Relaxed crystal structures

Ta3Ge (P42/n), relaxed in r2SCAN:
{"group": "P4_2/n", "origin": 2, "cell": {"a": 10.254, "c": 5.249}, "sites": [["Ta", "8g", 0.0375, 0.562, 0.2349], ["Ta", "8g", 0.1007, 0.2323, 0.03], ["Ta", "8g", 0.151, 0.6647, 0.7169], ["Ge", "8g", 0.0463, 0.2213, 0.5336]]}
